Relaxed structures from a DFT study of SiH2(NHtBu)2 adsorbed on Si(100)-(2×1), with one Cl on each dimer atom

They can include metastable forms and reference structures, such as a clean host or a free molecule. Learned potentials proposed many of the starting structures, and made any amorphous part.

A slab (C8Cl16H54N2Si113), relaxed in r2SCAN+rVV10 with the first 64 atoms held:
193
Lattice="15.3747 0 0 0 15.3747 0 0 0 35" pbc="T T F"
H 1.139 0 5.004
H 2.705 0 5.004
H 4.983 0 5.004
H 6.548 0 5.004
H 8.826 0 5.004
H 10.392 0 5.004
H 12.67 0 5.004
H 14.236 0 5.004
H 1.137 3.844 5
H 2.707 3.844 5
H 4.981 3.844 5
H 6.55 3.844 5
H 8.824 3.844 5
H 10.394 3.844 5
H 12.668 3.844 5
H 14.238 3.844 5
H 1.139 7.687 5.004
H 2.705 7.687 5.004
H 4.983 7.687 5.004
H 6.548 7.687 5.004
H 8.826 7.687 5.004
H 10.392 7.687 5.004
H 12.67 7.687 5.004
H 14.236 7.687 5.004
H 1.137 11.531 5
H 2.707 11.531 5
H 4.981 11.531 5
H 6.55 11.531 5
H 8.824 11.531 5
H 10.394 11.531 5
H 12.668 11.531 5
H 14.238 11.531 5
Si 0 0 5.927
Si 3.844 0 5.927
Si 7.687 0 5.927
Si 11.531 0 5.927
Si 0 3.844 5.927
Si 3.844 3.844 5.927
Si 7.687 3.844 5.927
Si 11.531 3.844 5.927
Si 0 7.687 5.927
Si 3.844 7.687 5.927
Si 7.687 7.687 5.927
Si 11.531 7.687 5.927
Si 0 11.531 5.927
Si 3.844 11.531 5.927
Si 7.687 11.531 5.927
Si 11.531 11.531 5.927
Si 0 1.922 7.286
Si 3.844 1.922 7.286
Si 7.687 1.922 7.286
Si 11.531 1.922 7.286
Si 0 5.766 7.286
Si 3.844 5.766 7.286
Si 7.687 5.766 7.286
Si 11.531 5.766 7.286
Si 0 9.609 7.286
Si 3.844 9.609 7.286
Si 7.687 9.609 7.286
Si 11.531 9.609 7.286
Si 0 13.453 7.286
Si 3.844 13.453 7.286
Si 7.687 13.453 7.286
Si 11.531 13.453 7.286
Si 1.922 1.952 8.643
Si 5.766 1.953 8.643
Si 9.61 1.953 8.644
Si 13.453 1.953 8.643
Si 1.922 5.735 8.643
Si 5.766 5.735 8.644
Si 9.609 5.735 8.644
Si 13.452 5.735 8.643
Si 1.922 9.64 8.643
Si 5.766 9.64 8.643
Si 9.61 9.639 8.644
Si 13.453 9.639 8.643
Si 1.922 13.421 8.643
Si 5.766 13.422 8.643
Si 9.609 13.423 8.645
Si 13.452 13.421 8.642
Si 1.922 -0.001 9.922
Si 5.767 0 9.922
Si 9.61 0.002 9.925
Si 13.45 -0.002 9.92
Si 1.923 7.688 9.923
Si 5.768 7.688 9.923
Si 9.61 7.687 9.926
Si 13.453 7.687 9.924
Si 1.923 3.844 10.077
Si 5.767 3.844 10.078
Si 9.609 3.844 10.08
Si 13.452 3.844 10.077
Si 1.922 11.53 10.078
Si 5.767 11.531 10.078
Si 9.61 11.53 10.079
Si 13.452 11.53 10.078
Si 3.845 -0.001 11.244
Si 7.688 0.003 11.246
Si 11.532 0.001 11.248
Si 0 7.687 11.246
Si 3.846 7.689 11.244
Si 7.688 7.687 11.248
Si 11.533 7.686 11.249
Si 15.372 15.371 11.24
Si 0 3.846 11.472
Si 3.845 3.845 11.473
Si 7.687 3.843 11.478
Si 11.532 3.844 11.478
Si -0.001 11.53 11.475
Si 3.845 11.529 11.474
Si 7.688 11.529 11.476
Si 11.532 11.53 11.477
Si 3.849 1.829 12.723
Si 7.686 1.829 12.733
Si 11.532 1.829 12.73
Si 15.37 1.827 12.714
Si 0.001 5.858 12.727
Si 3.847 5.86 12.723
Si 7.687 5.858 12.73
Si 11.533 5.858 12.732
Si 0 9.516 12.727
Si 3.846 9.516 12.727
Si 7.687 9.516 12.73
Si 11.532 9.516 12.73
Si 3.846 13.543 12.724
Si 7.691 13.546 12.722
Si 11.533 13.546 12.729
Si 15.373 13.544 12.725
Si 1.919 1.206 13.917
Si 5.764 1.205 13.946
Si 9.61 1.209 13.943
Si 13.457 1.212 13.942
Si 1.926 6.481 13.934
Si 5.765 6.474 13.945
Si 9.61 6.477 13.943
Si 13.457 6.477 13.944
Si 1.923 8.899 13.938
Si 5.766 8.893 13.944
Si 9.61 8.896 13.943
Si 13.454 8.896 13.943
Si 1.923 14.164 13.933
Si 5.769 14.159 13.936
Si 9.61 14.165 13.941
Si 13.454 14.167 13.943
Cl 1.881 1.911 15.854
Cl 5.743 1.899 15.886
Cl 9.609 1.911 15.879
Cl 13.473 1.92 15.876
Cl 1.937 5.789 15.871
Cl 5.752 5.761 15.873
Cl 9.611 5.774 15.878
Cl 13.473 5.776 15.882
Cl 1.921 9.598 15.874
Cl 5.764 9.593 15.88
Cl 9.611 9.599 15.878
Cl 13.456 9.597 15.879
Cl 5.781 13.432 15.861
Cl 1.923 13.483 15.877
Cl 9.61 13.461 15.875
Cl 13.459 13.466 15.879
H 3.929 15.066 17.668
H 1.221 3.919 17.83
H 3.583 1.988 17.874
H 14.869 3.975 18.172
H 3.726 4.472 18.354
H 1.594 0.256 18.515
C 0.463 3.674 18.577
H 5.34 0.01 18.686
H 0.461 2.593 18.72
C 4.287 15.097 18.7
N 3.606 2.042 18.882
H 1.466 6.207 18.929
H 4.2 14.09 19.114
H 15.097 6.23 19.246
C 1.997 0.279 19.53
C 3.466 0.723 19.513
Si 3.49 3.612 19.551
C 0.692 5.918 19.643
C 0.732 4.404 19.889
H 1.894 14.655 19.962
H 1.402 0.976 20.123
N 2.05 4.007 20.407
H 4.531 3.855 20.582
H 14.048 4.314 20.575
H 0.869 6.461 20.575
C 3.994 0.79 20.943
C 15.043 4.02 20.916
H 5.041 1.099 20.954
H 15.051 2.943 21.088
H 2.207 4.377 21.335
H 3.913 15.185 21.418
H 3.417 1.5 21.54
H 15.232 4.52 21.87

A slab (C8Cl16H54N2Si113), relaxed in r2SCAN+rVV10 with the first 64 atoms held:
193
Lattice="15.3747 0 0 0 15.3747 0 0 0 35" pbc="T T F"
H 1.139 0 5.004
H 2.705 0 5.004
H 4.983 0 5.004
H 6.548 0 5.004
H 8.826 0 5.004
H 10.392 0 5.004
H 12.67 0 5.004
H 14.236 0 5.004
H 1.137 3.844 5
H 2.707 3.844 5
H 4.981 3.844 5
H 6.55 3.844 5
H 8.824 3.844 5
H 10.394 3.844 5
H 12.668 3.844 5
H 14.238 3.844 5
H 1.139 7.687 5.004
H 2.705 7.687 5.004
H 4.983 7.687 5.004
H 6.548 7.687 5.004
H 8.826 7.687 5.004
H 10.392 7.687 5.004
H 12.67 7.687 5.004
H 14.236 7.687 5.004
H 1.137 11.531 5
H 2.707 11.531 5
H 4.981 11.531 5
H 6.55 11.531 5
H 8.824 11.531 5
H 10.394 11.531 5
H 12.668 11.531 5
H 14.238 11.531 5
Si 0 0 5.927
Si 3.844 0 5.927
Si 7.687 0 5.927
Si 11.531 0 5.927
Si 0 3.844 5.927
Si 3.844 3.844 5.927
Si 7.687 3.844 5.927
Si 11.531 3.844 5.927
Si 0 7.687 5.927
Si 3.844 7.687 5.927
Si 7.687 7.687 5.927
Si 11.531 7.687 5.927
Si 0 11.531 5.927
Si 3.844 11.531 5.927
Si 7.687 11.531 5.927
Si 11.531 11.531 5.927
Si 0 1.922 7.286
Si 3.844 1.922 7.286
Si 7.687 1.922 7.286
Si 11.531 1.922 7.286
Si 0 5.766 7.286
Si 3.844 5.766 7.286
Si 7.687 5.766 7.286
Si 11.531 5.766 7.286
Si 0 9.609 7.286
Si 3.844 9.609 7.286
Si 7.687 9.609 7.286
Si 11.531 9.609 7.286
Si 0 13.453 7.286
Si 3.844 13.453 7.286
Si 7.687 13.453 7.286
Si 11.531 13.453 7.286
Si 1.923 1.954 8.643
Si 5.765 1.954 8.644
Si 9.609 1.954 8.643
Si 13.453 1.954 8.643
Si 1.922 5.735 8.644
Si 5.766 5.736 8.645
Si 9.609 5.735 8.644
Si 13.453 5.736 8.644
Si 1.923 9.639 8.643
Si 5.765 9.64 8.644
Si 9.609 9.639 8.643
Si 13.453 9.639 8.643
Si 1.922 13.423 8.643
Si 5.765 13.423 8.644
Si 9.609 13.422 8.643
Si 13.453 13.423 8.643
Si 1.924 0.002 9.921
Si 5.764 0.001 9.924
Si 9.607 0.002 9.921
Si 13.453 0.002 9.922
Si 1.922 7.688 9.925
Si 5.766 7.688 9.925
Si 9.609 7.688 9.925
Si 13.453 7.688 9.925
Si 1.922 3.844 10.08
Si 5.766 3.845 10.08
Si 9.609 3.844 10.08
Si 13.452 3.845 10.08
Si 1.924 11.53 10.077
Si 5.764 11.531 10.079
Si 9.608 11.53 10.076
Si 13.453 11.531 10.077
Si 0.002 0.005 11.242
Si 3.843 0 11.249
Si 7.686 0.003 11.246
Si 11.529 0.003 11.242
Si 0 7.689 11.247
Si 3.843 7.689 11.248
Si 7.688 7.689 11.248
Si 11.531 7.688 11.248
Si -0.001 3.845 11.477
Si 3.844 3.845 11.477
Si 7.688 3.845 11.478
Si 11.531 3.844 11.478
Si 0.002 11.529 11.471
Si 3.843 11.532 11.478
Si 7.687 11.531 11.475
Si 11.53 11.528 11.471
Si -0.002 1.83 12.73
Si 3.844 1.83 12.728
Si 7.688 1.83 12.731
Si 11.529 1.828 12.729
Si 0 5.86 12.729
Si 3.843 5.86 12.73
Si 7.688 5.86 12.73
Si 11.53 5.86 12.73
Si 0 9.518 12.729
Si 3.844 9.518 12.73
Si 7.688 9.518 12.729
Si 11.531 9.517 12.73
Si 0.008 13.546 12.714
Si 3.842 13.546 12.733
Si 7.685 13.546 12.724
Si 11.526 13.544 12.715
Si 1.922 1.214 13.942
Si 5.765 1.21 13.943
Si 9.609 1.207 13.945
Si 13.451 1.2 13.94
Si 1.921 6.481 13.944
Si 5.766 6.479 13.943
Si 9.609 6.481 13.945
Si 13.453 6.479 13.943
Si 1.921 8.901 13.944
Si 5.766 8.899 13.944
Si 9.609 8.901 13.945
Si 13.453 8.899 13.945
Si 1.918 14.17 13.945
Si 5.766 14.165 13.943
Si 9.608 14.163 13.934
Si 13.455 14.157 13.912
Cl 13.469 13.411 15.834
Cl 1.92 1.919 15.876
Cl 5.764 1.912 15.878
Cl 9.616 1.894 15.883
Cl 13.444 1.861 15.89
Cl 1.921 5.779 15.879
Cl 5.766 5.776 15.878
Cl 9.611 5.777 15.88
Cl 13.453 5.769 15.875
Cl 1.918 9.61 15.877
Cl 5.768 9.601 15.879
Cl 9.611 9.613 15.879
Cl 13.451 9.603 15.88
Cl 1.899 13.483 15.888
Cl 5.765 13.462 15.878
Cl 9.602 13.454 15.865
H 0.082 0.165 17.725
H 11.525 12.503 17.788
H 11.556 10.758 18.028
H 13.183 15.008 17.961
C 11.799 11.716 18.494
H 15.088 13.131 18.457
H 10.709 14.943 18.517
H 12.876 11.762 18.658
C 0.038 0.47 18.774
H 15.04 1.495 18.817
H 9.217 12.564 18.851
N 13.157 14.972 18.97
H 9.272 10.805 19.073
H 1.056 0.449 19.169
C 9.53 11.766 19.528
C 15.059 13.479 19.492
C 14.499 14.906 19.562
Si 11.622 14.687 19.668
C 11.036 11.864 19.807
H 0.699 13.434 19.896
H 14.426 12.8 20.067
H 11.221 9.769 20.354
N 11.361 13.159 20.421
H 8.961 11.867 20.455
H 11.334 0.252 20.782
C 11.455 10.752 20.767
H 12.528 10.803 20.961
C 14.428 15.352 21.02
H 14.034 0.992 21.094
H 10.997 13.221 21.362
H 0.047 15.327 21.47
H 13.782 14.688 21.599
H 10.931 10.849 21.722

A slab (C8Cl16H54N2Si113), relaxed in r2SCAN+rVV10 with the first 64 atoms held:
193
Lattice="15.3747 0 0 0 15.3747 0 0 0 35" pbc="T T F"
H 1.139 0 5.004
H 2.705 0 5.004
H 4.983 0 5.004
H 6.548 0 5.004
H 8.826 0 5.004
H 10.392 0 5.004
H 12.67 0 5.004
H 14.236 0 5.004
H 1.137 3.844 5
H 2.707 3.844 5
H 4.981 3.844 5
H 6.55 3.844 5
H 8.824 3.844 5
H 10.394 3.844 5
H 12.668 3.844 5
H 14.238 3.844 5
H 1.139 7.687 5.004
H 2.705 7.687 5.004
H 4.983 7.687 5.004
H 6.548 7.687 5.004
H 8.826 7.687 5.004
H 10.392 7.687 5.004
H 12.67 7.687 5.004
H 14.236 7.687 5.004
H 1.137 11.531 5
H 2.707 11.531 5
H 4.981 11.531 5
H 6.55 11.531 5
H 8.824 11.531 5
H 10.394 11.531 5
H 12.668 11.531 5
H 14.238 11.531 5
Si 0 0 5.927
Si 3.844 0 5.927
Si 7.687 0 5.927
Si 11.531 0 5.927
Si 0 3.844 5.927
Si 3.844 3.844 5.927
Si 7.687 3.844 5.927
Si 11.531 3.844 5.927
Si 0 7.687 5.927
Si 3.844 7.687 5.927
Si 7.687 7.687 5.927
Si 11.531 7.687 5.927
Si 0 11.531 5.927
Si 3.844 11.531 5.927
Si 7.687 11.531 5.927
Si 11.531 11.531 5.927
Si 0 1.922 7.286
Si 3.844 1.922 7.286
Si 7.687 1.922 7.286
Si 11.531 1.922 7.286
Si 0 5.766 7.286
Si 3.844 5.766 7.286
Si 7.687 5.766 7.286
Si 11.531 5.766 7.286
Si 0 9.609 7.286
Si 3.844 9.609 7.286
Si 7.687 9.609 7.286
Si 11.531 9.609 7.286
Si 0 13.453 7.286
Si 3.844 13.453 7.286
Si 7.687 13.453 7.286
Si 11.531 13.453 7.286
Si 1.922 1.953 8.643
Si 5.766 1.953 8.643
Si 9.609 1.953 8.644
Si 13.453 1.953 8.644
Si 1.922 5.736 8.643
Si 5.766 5.736 8.644
Si 9.609 5.736 8.643
Si 13.453 5.735 8.644
Si 1.922 9.641 8.643
Si 5.765 9.64 8.644
Si 9.609 9.641 8.643
Si 13.453 9.64 8.644
Si 1.921 13.422 8.643
Si 5.766 13.423 8.643
Si 9.609 13.423 8.643
Si 13.452 13.423 8.644
Si 1.92 0 9.922
Si 5.766 0.001 9.923
Si 9.609 0.001 9.924
Si 13.451 0.001 9.925
Si 1.921 7.688 9.923
Si 5.766 7.688 9.924
Si 9.61 7.689 9.922
Si 13.453 7.688 9.924
Si 1.921 3.845 10.077
Si 5.766 3.845 10.078
Si 9.61 3.844 10.078
Si 13.452 3.844 10.079
Si 1.921 11.532 10.078
Si 5.766 11.532 10.078
Si 9.61 11.532 10.078
Si 13.453 11.532 10.079
Si -0.001 -0.001 11.247
Si 3.842 0 11.242
Si 7.687 0.001 11.246
Si 11.53 0.002 11.249
Si 0 7.688 11.246
Si 3.843 7.689 11.245
Si 7.689 7.69 11.244
Si 11.531 7.688 11.246
Si 0 3.845 11.476
Si 3.843 3.848 11.474
Si 7.688 3.845 11.475
Si 11.53 3.844 11.478
Si 0 11.532 11.477
Si 3.843 11.533 11.474
Si 7.688 11.533 11.475
Si 11.531 11.531 11.476
Si 3.845 1.831 12.719
Si 7.689 1.83 12.726
Si 11.529 1.83 12.733
Si 15.372 1.83 12.726
Si 0 5.86 12.728
Si 3.844 5.861 12.728
Si 7.689 5.861 12.724
Si 11.531 5.859 12.728
Si 0 9.517 12.727
Si 3.843 9.519 12.725
Si 7.689 9.519 12.726
Si 11.53 9.517 12.728
Si 0 13.546 12.73
Si 3.844 13.548 12.725
Si 7.685 13.547 12.728
Si 11.531 13.546 12.728
Si 1.923 1.208 13.929
Si 5.764 1.214 13.934
Si 9.605 1.207 13.947
Si 13.453 1.21 13.944
Si 1.922 6.48 13.942
Si 5.768 6.485 13.935
Si 9.609 6.477 13.941
Si 13.453 6.478 13.941
Si 1.922 8.9 13.941
Si 5.766 8.903 13.937
Si 9.609 8.897 13.942
Si 13.453 8.898 13.941
Si 1.924 14.166 13.942
Si 5.763 14.168 13.941
Si 9.608 14.162 13.941
Si 13.452 14.165 13.943
Cl 1.917 1.912 15.871
Cl 5.744 1.935 15.863
Cl 9.587 1.9 15.887
Cl 13.453 1.912 15.879
Cl 1.921 5.779 15.878
Cl 5.773 5.791 15.871
Cl 9.606 5.767 15.874
Cl 13.453 5.774 15.876
Cl 1.923 9.607 15.874
Cl 5.766 9.606 15.872
Cl 9.608 9.599 15.878
Cl 13.453 9.601 15.876
Cl 9.606 13.45 15.873
Cl 1.932 13.483 15.883
Cl 5.749 13.47 15.875
Cl 13.452 13.464 15.878
H 3.797 3.891 17.409
H 6.734 0.17 17.924
H 3.806 1.552 18.042
H 8.45 15.198 18.115
H 5.3 4.101 18.316
C 4.21 4.118 18.395
H 1.734 2.953 18.596
C 7.478 15.127 18.605
H 3.896 5.129 18.667
H 7.241 14.073 18.765
H 4.463 14.655 18.9
N 4.15 1.755 18.972
H 7.098 2.427 19.005
H 8.828 2.075 19.192
C 3.739 3.092 19.423
C 2.212 3.162 19.556
C 7.846 1.98 19.664
Si 4.621 0.379 19.889
C 7.5 0.509 19.93
H 1.889 4.153 19.886
H 1.86 2.423 20.278
H 9.548 15.346 20.411
N 6.189 0.382 20.58
H 7.861 2.546 20.599
H 5.467 3.353 20.708
C 4.38 3.396 20.775
C 8.552 15.269 20.852
H 8.329 14.217 21.035
H 3.759 0.147 21.081
H 4.091 4.395 21.105
H 4.051 2.686 21.538
H 6.234 0.56 21.573
H 8.57 0.415 21.813

A slab (C8Cl16H54N2Si113), relaxed in r2SCAN+rVV10 with the first 64 atoms held:
193
Lattice="15.3747 0 0 0 15.3747 0 0 0 35" pbc="T T F"
H 1.139 0 5.004
H 2.705 0 5.004
H 4.983 0 5.004
H 6.548 0 5.004
H 8.826 0 5.004
H 10.392 0 5.004
H 12.67 0 5.004
H 14.236 0 5.004
H 1.137 3.844 5
H 2.707 3.844 5
H 4.981 3.844 5
H 6.55 3.844 5
H 8.824 3.844 5
H 10.394 3.844 5
H 12.668 3.844 5
H 14.238 3.844 5
H 1.139 7.687 5.004
H 2.705 7.687 5.004
H 4.983 7.687 5.004
H 6.548 7.687 5.004
H 8.826 7.687 5.004
H 10.392 7.687 5.004
H 12.67 7.687 5.004
H 14.236 7.687 5.004
H 1.137 11.531 5
H 2.707 11.531 5
H 4.981 11.531 5
H 6.55 11.531 5
H 8.824 11.531 5
H 10.394 11.531 5
H 12.668 11.531 5
H 14.238 11.531 5
Si 0 0 5.927
Si 3.844 0 5.927
Si 7.687 0 5.927
Si 11.531 0 5.927
Si 0 3.844 5.927
Si 3.844 3.844 5.927
Si 7.687 3.844 5.927
Si 11.531 3.844 5.927
Si 0 7.687 5.927
Si 3.844 7.687 5.927
Si 7.687 7.687 5.927
Si 11.531 7.687 5.927
Si 0 11.531 5.927
Si 3.844 11.531 5.927
Si 7.687 11.531 5.927
Si 11.531 11.531 5.927
Si 0 1.922 7.286
Si 3.844 1.922 7.286
Si 7.687 1.922 7.286
Si 11.531 1.922 7.286
Si 0 5.766 7.286
Si 3.844 5.766 7.286
Si 7.687 5.766 7.286
Si 11.531 5.766 7.286
Si 0 9.609 7.286
Si 3.844 9.609 7.286
Si 7.687 9.609 7.286
Si 11.531 9.609 7.286
Si 0 13.453 7.286
Si 3.844 13.453 7.286
Si 7.687 13.453 7.286
Si 11.531 13.453 7.286
Si 1.921 1.954 8.643
Si 5.766 1.953 8.643
Si 9.609 1.953 8.643
Si 13.453 1.952 8.644
Si 1.921 5.736 8.643
Si 5.765 5.736 8.643
Si 9.61 5.736 8.642
Si 13.453 5.735 8.644
Si 1.922 9.64 8.644
Si 5.766 9.64 8.644
Si 9.609 9.64 8.644
Si 13.453 9.641 8.644
Si 1.921 13.422 8.643
Si 5.765 13.421 8.642
Si 9.61 13.421 8.642
Si 13.453 13.423 8.645
Si 1.919 0 9.921
Si 5.766 0 9.92
Si 9.613 -0.002 9.919
Si 13.453 0.001 9.927
Si 1.922 7.688 9.924
Si 5.765 7.688 9.924
Si 9.608 7.687 9.924
Si 13.452 7.688 9.923
Si 1.92 3.846 10.077
Si 5.765 3.845 10.076
Si 9.611 3.846 10.076
Si 13.453 3.844 10.079
Si 1.921 11.531 10.079
Si 5.765 11.531 10.078
Si 9.609 11.531 10.079
Si 13.452 11.532 10.079
Si 0.001 0.002 11.249
Si 3.842 0 11.239
Si 11.53 0 11.249
Si -0.001 7.689 11.245
Si 3.844 7.688 11.247
Si 7.686 7.687 11.248
Si 11.53 7.687 11.246
Si 7.691 15.371 11.237
Si 0 3.844 11.477
Si 3.842 3.848 11.472
Si 7.688 3.848 11.471
Si 11.531 3.844 11.476
Si -0.001 11.532 11.476
Si 3.844 11.532 11.475
Si 7.687 11.531 11.476
Si 11.53 11.532 11.477
Si 0.002 1.831 12.732
Si 3.839 1.831 12.715
Si 7.694 1.828 12.709
Si 11.53 1.83 12.73
Si -0.001 5.86 12.726
Si 3.843 5.86 12.729
Si 7.685 5.858 12.73
Si 11.53 5.859 12.728
Si -0.001 9.517 12.727
Si 3.843 9.518 12.728
Si 7.687 9.516 12.728
Si 11.53 9.516 12.728
Si 0.001 13.546 12.73
Si 3.841 13.549 12.722
Si 7.687 13.547 12.724
Si 11.53 13.546 12.73
Si 1.926 1.209 13.942
Si 5.768 1.218 13.91
Si 9.605 1.211 13.94
Si 13.453 1.211 13.943
Si 1.919 6.479 13.94
Si 5.764 6.479 13.945
Si 9.608 6.477 13.942
Si 13.452 6.478 13.941
Si 1.921 8.898 13.941
Si 5.765 8.899 13.942
Si 9.609 8.897 13.942
Si 13.452 8.897 13.941
Si 1.923 14.165 13.943
Si 5.763 14.171 13.932
Si 9.606 14.167 13.941
Si 13.453 14.166 13.942
Cl 5.799 1.981 15.826
Cl 1.952 1.901 15.882
Cl 9.589 1.909 15.877
Cl 13.453 1.912 15.878
Cl 1.919 5.775 15.874
Cl 5.759 5.785 15.885
Cl 9.604 5.771 15.876
Cl 13.452 5.774 15.875
Cl 1.922 9.6 15.876
Cl 5.766 9.603 15.877
Cl 9.608 9.6 15.876
Cl 13.452 9.6 15.875
Cl 1.934 13.471 15.878
Cl 5.751 13.465 15.864
Cl 9.593 13.468 15.879
Cl 13.451 13.464 15.877
H 3.772 4.022 17.561
H 6.652 0.034 17.853
H 4.183 1.747 17.871
H 8.381 15.371 18.185
H 6.115 3.603 18.472
H 4.149 14.661 18.454
C 7.411 0.277 18.6
H 2.36 3.688 18.576
C 3.401 4.017 18.591
H 7.397 1.356 18.759
N 4.176 1.738 18.88
H 6.438 13.108 18.914
H 3.44 5.043 18.963
H 8.184 13.093 19.222
C 4.248 3.086 19.456
C 5.696 3.595 19.482
Si 4.372 0.202 19.609
C 7.213 13.389 19.63
H 5.748 4.611 19.882
C 7.162 14.898 19.903
H 6.312 2.943 20.105
N 5.847 15.276 20.446
H 7.044 12.827 20.551
H 9.228 15.002 20.562
H 3.362 15.335 20.671
H 2.665 2.698 20.886
C 3.697 3.055 20.88
C 8.235 15.276 20.923
H 8.216 0.975 21.114
H 3.725 4.054 21.317
H 5.722 14.922 21.385
H 4.293 2.396 21.515
H 8.067 14.757 21.871
